Relaxed structures from a DFT study of Pt on Al's site paired with one Al vacancy in PtAl2 (Fm-3m)

They can include metastable forms and reference structures, such as a clean host or a free molecule. Learned potentials proposed many of the starting structures, and made any amorphous part.

A periodic cell (Al62Pt33), relaxed in r2SCAN:
95
Lattice="-11.8111 0 0 0 0 -11.8111 0 -11.8111 0" pbc="T T T"
Pt -2.947 -8.854 -11.792
Pt -5.904 -5.905 -11.795
Pt 0.001 -5.905 -11.792
Pt -8.863 -2.959 -11.791
Pt -11.81 -0.001 -11.795
Al -1.498 -7.405 -10.372
Al -10.311 -4.406 -10.37
Al -10.332 -10.335 -10.317
Al -7.377 -10.339 -10.332
Al -4.428 -10.335 -10.337
Al -1.433 -10.318 -10.293
Al -10.294 -7.423 -10.338
Al -7.381 -7.385 -10.318
Al -4.411 -7.341 -10.293
Al -7.399 -4.472 -10.291
Al -4.427 -4.429 -10.316
Al -1.517 -4.389 -10.337
Al -10.376 -1.494 -10.292
Al -7.381 -1.477 -10.336
Al -4.431 -1.473 -10.331
Al -1.478 -1.477 -10.317
Pt -2.941 -11.798 -8.858
Pt -5.892 -8.849 -8.858
Pt -5.916 -2.964 -8.857
Pt -8.868 -0.013 -8.858
Pt -11.798 -8.828 -8.842
Pt -8.887 -5.921 -8.84
Pt -2.922 -5.895 -8.841
Pt 0.001 -5.905 -8.812
Pt -0.014 -2.983 -8.839
Al -10.346 -10.331 -7.394
Al -7.386 -10.33 -7.409
Al -4.424 -10.33 -7.383
Al -1.46 -10.329 -7.375
Al -7.382 -7.371 -7.393
Al -4.423 -7.368 -7.375
Al -7.386 -4.444 -7.375
Al -4.424 -4.442 -7.394
Al -10.349 -1.482 -7.375
Al -7.386 -1.482 -7.384
Al -4.423 -1.481 -7.409
Al -1.464 -1.477 -7.394
Al -1.498 -7.405 -7.328
Al -10.311 -4.407 -7.33
Pt -8.864 -8.851 -5.924
Pt -2.959 -8.867 -5.893
Pt -11.808 -5.908 -5.95
Pt -5.904 -5.905 -5.905
Pt -2.944 -2.959 -5.925
Pt -8.851 -2.946 -5.895
Pt -11.809 0.001 -5.904
Pt -5.905 -0.001 -5.918
Al -7.405 -10.311 -4.47
Al -10.372 -7.343 -4.481
Al -1.435 -4.47 -4.485
Al -4.403 -1.501 -4.47
Al -10.35 -10.313 -4.44
Al -4.434 -10.341 -4.428
Al -1.478 -10.34 -4.428
Al -7.402 -7.365 -4.44
Al -4.433 -7.385 -4.429
Al -1.466 -7.374 -4.438
Al -10.341 -4.438 -4.438
Al -7.376 -4.426 -4.429
Al -4.406 -4.446 -4.441
Al -10.331 -1.472 -4.429
Al -7.375 -1.471 -4.428
Al -1.458 -1.498 -4.441
Pt -8.857 -11.791 -2.969
Pt -5.926 -8.858 -2.969
Pt -0.004 -8.847 -2.962
Pt -8.868 -5.9 -2.962
Pt -2.94 -5.911 -2.965
Pt -11.805 -2.965 -2.964
Pt -5.883 -2.953 -2.969
Pt -2.951 -0.022 -2.969
Al -10.341 -10.331 -1.478
Al -7.381 -10.335 -1.481
Al -4.421 -10.327 -1.486
Al -1.48 -10.339 -1.475
Al -10.339 -7.376 -1.481
Al -7.385 -7.374 -1.478
Al -4.431 -7.386 -1.475
Al -1.468 -7.374 -1.484
Al -10.341 -4.436 -1.483
Al -7.377 -4.424 -1.474
Al -4.423 -4.438 -1.479
Al -1.469 -4.436 -1.482
Al -10.329 -1.474 -1.475
Al -7.389 -1.485 -1.486
Al -4.427 -1.477 -1.48
Al -1.467 -1.481 -1.479
Pt -8.85 -8.866 -0.006
Pt -2.958 -2.946 -0.005
Pt -5.904 -0.001 -0.012

A periodic cell (Al62Pt33), relaxed in r2SCAN:
95
Lattice="-11.8111 0 0 0 0 -11.8111 0 -11.8111 0" pbc="T T T"
Pt -0.003 -11.789 -11.789
Pt -2.93 -8.862 -11.789
Pt -5.912 -5.916 -11.8
Pt -8.867 -2.961 -11.8
Al -10.304 -10.321 -10.321
Al -7.372 -10.342 -10.343
Al -4.434 -10.34 -10.34
Al -1.433 -10.293 -10.293
Al -10.32 -7.369 -10.34
Al -7.397 -7.386 -10.337
Al -4.421 -7.385 -10.327
Al -1.461 -7.353 -10.321
Al -7.416 -4.465 -10.319
Al -10.338 -4.446 -10.337
Al -4.437 -4.427 -10.343
Al -1.483 -4.42 -10.343
Al -10.337 -1.47 -10.327
Al -7.379 -1.486 -10.343
Al -4.424 -1.473 -10.331
Al -1.48 -1.482 -10.34
Pt -2.93 -11.789 -8.863
Pt -5.901 -8.853 -8.853
Pt -2.964 -5.897 -8.852
Pt -5.911 -2.959 -8.863
Pt -11.805 -2.95 -8.853
Pt -8.848 -0.013 -8.852
Pt -11.789 -8.838 -8.838
Pt -8.867 -5.916 -8.831
Al -10.32 -10.34 -7.369
Al -7.397 -10.337 -7.386
Al -4.421 -10.327 -7.385
Al -1.461 -10.321 -7.353
Al -7.387 -7.431 -7.432
Al -1.48 -7.369 -7.369
Al -10.383 -4.435 -7.431
Al -7.333 -4.381 -7.377
Al -4.427 -4.426 -7.367
Al -1.477 -4.446 -7.386
Al -7.378 -1.476 -7.367
Al -4.422 -1.47 -7.393
Al -1.468 -1.47 -7.386
Al -4.445 -7.348 -7.348
Al -10.299 -1.493 -7.348
Pt -5.912 -11.8 -5.916
Pt -2.964 -8.852 -5.897
Pt -8.868 -8.83 -5.916
Pt -11.782 -5.915 -5.915
Pt -8.858 -5.907 -5.907
Pt -5.934 -5.897 -5.897
Pt -8.849 -2.982 -5.897
Pt -2.94 -2.961 -5.916
Pt -11.804 -0.013 -5.897
Al -7.417 -10.319 -4.465
Al -1.46 -4.465 -4.465
Al -4.443 -1.492 -4.46
Al -10.338 -10.337 -4.446
Al -4.437 -10.342 -4.428
Al -1.483 -10.342 -4.42
Al -10.383 -7.431 -4.435
Al -7.333 -7.377 -4.382
Al -4.427 -7.367 -4.427
Al -1.477 -7.386 -4.446
Al -10.329 -4.381 -4.382
Al -4.424 -4.444 -4.444
Al -10.319 -1.475 -4.427
Al -7.395 -1.472 -4.444
Al -1.483 -1.486 -4.428
Pt -8.867 -11.8 -2.961
Pt -11.805 -8.853 -2.95
Pt -5.911 -8.863 -2.96
Pt -8.848 -5.897 -2.983
Pt -2.941 -5.916 -2.961
Pt -5.926 -2.974 -2.975
Pt -0.003 -2.959 -2.96
Pt -2.975 -0.023 -2.951
Al -10.337 -10.327 -1.47
Al -7.379 -10.342 -1.486
Al -4.424 -10.33 -1.473
Al -1.481 -10.34 -1.482
Al -7.378 -7.367 -1.476
Al -4.422 -7.393 -1.47
Al -1.468 -7.385 -1.47
Al -10.299 -7.348 -1.494
Al -4.443 -4.46 -1.492
Al -10.319 -4.426 -1.476
Al -7.395 -4.444 -1.473
Al -1.483 -4.427 -1.486
Al -10.344 -1.47 -1.47
Al -7.412 -1.492 -1.492
Al -4.471 -1.52 -1.52
Al -1.471 -1.473 -1.473
Pt -8.848 -8.852 -0.013
Pt -11.804 -5.897 -0.013
Pt -2.975 -2.95 -0.024
Pt -5.902 -0.023 -0.024

A periodic cell (Al62Pt33), relaxed in r2SCAN:
95
Lattice="-11.8111 0 0 0 0 -11.8111 0 -11.8111 0" pbc="T T T"
Pt -5.913 -11.803 -11.808
Pt -8.863 -8.854 -11.801
Pt -2.952 -8.851 -11.806
Pt -5.878 -5.898 -11.809
Pt -8.865 -2.954 -11.806
Pt -2.95 -2.955 -11.806
Pt -0.007 -0.028 -11.809
Al -10.333 -10.36 -10.354
Al -7.357 -7.383 -10.354
Al -4.432 -1.474 -10.351
Al -7.391 -10.325 -10.312
Al -4.433 -10.322 -10.328
Al -1.479 -10.346 -10.342
Al -10.331 -7.384 -10.298
Al -4.399 -7.359 -10.305
Al -1.465 -7.377 -10.343
Al -10.339 -4.44 -10.342
Al -7.372 -4.427 -10.341
Al -4.409 -4.419 -10.314
Al -1.463 -4.442 -10.314
Al -10.357 -1.507 -10.305
Al -7.395 -1.472 -10.329
Al -1.487 -1.496 -10.315
Pt -0.036 -8.915 -8.919
Pt -8.801 -5.87 -8.916
Pt -5.902 -2.945 -8.865
Pt -2.959 -0.005 -8.865
Pt -5.898 -8.837 -8.843
Pt -2.93 -5.916 -8.849
Pt -11.8 -2.974 -8.849
Pt -8.879 -0.007 -8.843
Al -10.341 -10.292 -7.388
Al -7.367 -10.35 -7.383
Al -4.417 -10.328 -7.383
Al -1.487 -10.349 -7.386
Al -7.423 -7.376 -7.387
Al -4.411 -7.372 -7.362
Al -1.402 -7.363 -7.383
Pt -10.388 -7.33 -7.373
Al -10.353 -4.501 -7.383
Al -7.367 -4.418 -7.386
Al -4.412 -4.438 -7.387
Al -10.344 -1.494 -7.362
Al -7.388 -1.488 -7.382
Al -4.413 -1.492 -7.404
Al -1.467 -1.493 -7.386
Pt -11.798 -11.8 -5.916
Pt -8.827 -8.89 -5.885
Pt -2.934 -8.846 -5.914
Pt -5.915 -5.918 -5.915
Pt -8.869 -2.971 -5.913
Pt -2.952 -2.954 -5.911
Pt -5.881 -0.023 -5.917
Pt -0.097 -5.807 -5.815
Al -10.379 -7.337 -4.531
Al -10.328 -10.339 -4.42
Al -7.378 -10.338 -4.449
Al -4.424 -10.33 -4.442
Al -1.461 -10.322 -4.448
Al -7.377 -7.388 -4.42
Al -4.433 -7.387 -4.432
Al -1.518 -7.365 -4.414
Al -4.428 -4.459 -4.449
Al -10.351 -4.387 -4.413
Al -7.394 -4.444 -4.448
Al -1.509 -4.395 -4.392
Al -10.329 -1.471 -4.432
Al -7.385 -1.481 -4.443
Al -4.398 -1.508 -4.45
Al -1.446 -1.477 -4.449
Pt -11.806 -8.836 -2.981
Pt -8.88 -5.911 -2.981
Pt -5.901 -2.964 -2.977
Pt -2.941 -0.005 -2.977
Pt -8.847 -11.809 -2.949
Pt -5.907 -8.868 -2.948
Pt -2.976 -5.907 -2.929
Pt -11.809 -2.928 -2.929
Al -10.344 -10.329 -1.479
Al -7.389 -10.327 -1.47
Al -4.417 -10.349 -1.48
Al -1.466 -10.327 -1.485
Al -10.331 -7.385 -1.489
Al -7.387 -7.372 -1.479
Al -4.436 -7.396 -1.47
Al -1.47 -7.38 -1.477
Al -10.336 -4.435 -1.477
Al -7.389 -4.439 -1.485
Al -4.428 -4.406 -1.475
Al -1.47 -4.435 -1.468
Al -10.319 -1.469 -1.47
Al -7.367 -1.487 -1.48
Al -4.431 -1.474 -1.486
Al -1.5 -1.476 -1.475
Pt -11.799 -5.917 0

A periodic cell (Al62Pt33), relaxed in r2SCAN:
95
Lattice="-11.8111 0 0 0 0 -11.8111 0 -11.8111 0" pbc="T T T"
Pt -5.91 -11.804 -11.802
Pt -8.865 -8.85 -11.787
Pt -11.801 -5.913 -11.787
Pt -2.945 -2.959 -11.802
Al -10.34 -10.35 -10.354
Al -1.49 -10.349 -10.356
Al -7.364 -7.374 -10.353
Al -1.491 -7.389 -10.354
Al -10.326 -4.413 -10.353
Al -7.366 -4.414 -10.355
Al -4.428 -1.476 -10.357
Al -7.39 -10.325 -10.312
Al -4.434 -10.314 -10.327
Al -10.333 -7.381 -10.272
Al -4.427 -7.381 -10.331
Al -4.421 -4.449 -10.327
Al -1.465 -4.438 -10.312
Al -10.333 -1.476 -10.331
Al -7.4 -1.469 -10.327
Al -1.455 -1.482 -10.327
Pt -0.061 -8.92 -8.918
Pt -8.795 -5.844 -8.917
Pt -5.891 -2.939 -8.865
Pt -2.964 -0.013 -8.865
Pt -8.875 -11.785 -8.835
Pt -5.928 -8.84 -8.836
Pt -2.926 -5.923 -8.835
Pt -11.791 -2.977 -8.836
Al -1.497 -10.357 -7.387
Al -10.358 -10.271 -7.375
Al -4.435 -10.329 -7.384
Pt -10.334 -7.382 -7.398
Al -7.442 -7.357 -7.375
Al -4.427 -7.381 -7.376
Al -1.411 -7.406 -7.375
Al -10.308 -4.491 -7.375
Al -7.358 -4.407 -7.387
Al -4.42 -4.434 -7.384
Al -10.333 -1.476 -7.376
Al -7.386 -1.469 -7.384
Al -4.427 -1.476 -7.371
Al -1.469 -1.483 -7.384
Al -7.393 -10.321 -7.348
Al -1.461 -4.442 -7.348
Pt -11.803 -11.799 -5.916
Pt -5.906 -11.808 -5.896
Pt -8.819 -8.895 -5.863
Pt -2.94 -8.852 -5.916
Pt -5.915 -5.911 -5.916
Pt -0.035 -5.868 -5.862
Pt -8.863 -2.963 -5.916
Pt -2.948 -2.955 -5.896
Al -1.455 -10.314 -4.454
Al -7.4 -4.449 -4.454
Al -10.335 -10.326 -4.416
Al -7.389 -10.326 -4.415
Al -4.423 -10.32 -4.438
Al -7.388 -7.38 -4.415
Al -4.427 -7.381 -4.436
Al -1.467 -7.383 -4.416
Al -10.331 -4.436 -4.415
Al -4.432 -4.442 -4.437
Al -1.466 -4.437 -4.415
Al -10.333 -1.476 -4.436
Al -7.394 -1.48 -4.438
Al -4.427 -1.476 -4.414
Al -1.461 -1.471 -4.438
Pt -2.936 -11.796 -2.966
Pt -5.919 -2.967 -2.966
Pt -11.807 -8.855 -2.946
Pt -5.9 -8.862 -2.948
Pt -8.86 -5.908 -2.946
Pt -2.955 -5.901 -2.949
Pt -0.002 -2.948 -2.948
Pt -8.852 -0.003 -2.949
Al -4.429 -10.351 -1.48
Al -10.31 -10.32 -1.484
Al -7.389 -10.326 -1.468
Al -1.451 -10.31 -1.503
Al -10.333 -7.381 -1.49
Al -7.394 -7.404 -1.484
Al -4.427 -7.381 -1.489
Al -1.46 -7.358 -1.484
Al -7.404 -4.453 -1.503
Al -10.356 -4.443 -1.483
Al -4.426 -4.412 -1.48
Al -1.466 -4.437 -1.468
Al -10.332 -1.476 -1.489
Al -7.364 -1.475 -1.48
Al -4.427 -1.476 -1.485
Al -1.491 -1.477 -1.48
Pt -2.953 -8.855 -0.027
Pt -5.902 -5.908 -0.027
Pt -8.859 -2.951 -0.027
Pt -11.806 -0.001 -0.027

A periodic cell (Al62Pt33), relaxed in r2SCAN:
95
Lattice="-11.8111 0 0 0 0 -11.8111 0 -11.8111 0" pbc="T T T"
Pt -8.858 -8.858 -11.805
Pt -2.937 -8.843 -11.779
Pt -5.905 -5.906 -11.8
Pt -8.874 -2.97 -11.78
Pt -2.952 -2.954 -11.805
Pt 0 -0.001 -11.8
Al -10.334 -10.329 -10.324
Al -7.379 -10.338 -10.329
Al -4.42 -10.327 -10.326
Al -1.427 -10.295 -10.296
Al -10.342 -7.375 -10.333
Al -7.388 -7.383 -10.324
Al -1.452 -7.359 -10.316
Al -4.388 -7.333 -10.295
Al -10.358 -4.454 -10.317
Al -7.421 -4.479 -10.296
Al -4.421 -4.43 -10.324
Al -1.468 -4.438 -10.332
Al -10.383 -1.518 -10.296
Al -7.39 -1.486 -10.325
Al -4.431 -1.475 -10.329
Al -1.476 -1.484 -10.324
Pt -2.933 -11.801 -8.855
Pt -5.894 -8.84 -8.855
Pt -5.916 -2.973 -8.855
Pt -8.878 -0.012 -8.855
Pt -11.776 -8.822 -8.829
Pt -8.894 -5.94 -8.83
Pt -2.914 -5.872 -8.828
Pt -0.033 -2.991 -8.829
Al -10.346 -10.315 -7.376
Al -7.384 -10.333 -7.397
Al -4.418 -10.325 -7.377
Al -1.456 -10.324 -7.372
Al -7.402 -7.371 -7.376
Al -4.417 -7.363 -7.371
Al -1.418 -7.326 -7.353
Al -10.39 -4.487 -7.356
Al -7.393 -4.45 -7.372
Al -4.409 -4.442 -7.376
Al -10.354 -1.489 -7.372
Al -7.392 -1.488 -7.378
Al -4.426 -1.48 -7.397
Al -1.464 -1.498 -7.376
Pt -10.799 -6.917 -6.831
Pt -1.007 -4.897 -6.826
Pt -8.868 -8.85 -5.949
Pt -2.925 -8.832 -5.922
Pt -5.905 -5.907 -5.901
Pt -8.885 -2.981 -5.923
Pt -2.941 -2.964 -5.95
Pt -5.905 -0.001 -5.919
Pt 0 -0.001 -5.901
Al -7.407 -10.311 -4.468
Al -10.315 -7.404 -4.457
Al -1.459 -7.365 -4.489
Al -10.356 -4.45 -4.495
Al -1.497 -4.41 -4.454
Al -4.403 -1.503 -4.469
Al -10.339 -10.335 -4.441
Al -4.425 -10.332 -4.444
Al -1.472 -10.329 -4.438
Al -7.382 -7.378 -4.441
Al -4.422 -7.379 -4.438
Al -7.389 -4.434 -4.438
Al -4.429 -4.435 -4.441
Al -10.338 -1.485 -4.438
Al -7.386 -1.481 -4.445
Al -1.471 -1.478 -4.441
Pt -8.864 -11.808 -2.96
Pt -5.91 -8.853 -2.96
Pt -0.003 -8.818 -2.99
Pt -8.901 -5.903 -2.991
Pt -2.912 -5.91 -2.99
Pt -11.807 -2.996 -2.99
Pt -5.901 -2.96 -2.96
Pt -2.946 -0.006 -2.961
Al -10.351 -10.323 -1.487
Al -7.387 -10.331 -1.485
Al -4.418 -10.325 -1.474
Al -1.466 -10.323 -1.479
Al -10.336 -7.382 -1.478
Al -7.394 -7.365 -1.487
Al -4.417 -7.373 -1.479
Al -1.472 -7.379 -1.477
Al -10.339 -4.434 -1.478
Al -7.394 -4.44 -1.48
Al -4.417 -4.447 -1.486
Al -1.475 -4.431 -1.477
Al -10.344 -1.49 -1.479
Al -7.392 -1.488 -1.473
Al -4.423 -1.483 -1.485
Al -1.459 -1.49 -1.487
Pt 0 -5.907 -0.013
Pt -5.905 -0.001 -0.004
